Relaxed surfaces of Bi3Se4 (R-3m)

Miller indices refer to the conventional cell with roughly a = 4.2 Å, c = 38.8 Å. A slab's termination, or an adsorbate's site, needn't be the most stable one. Unless it was free, the lattice is the bulk crystal's, which may come from another functional.

A (0001) slab (Bi3Se4), relaxed in r2SCAN+rVV10:
7
Lattice="4.3245 0 0 -2.1623 3.7452 0 0 0 24.3619" pbc="T T F"
Se 0 0 7.225
Bi 0 2.497 8.598
Se 2.162 1.248 10.563
Bi 0 0 12.181
Se 0 2.497 13.799
Bi 2.162 1.248 15.763
Se 0 0 17.137
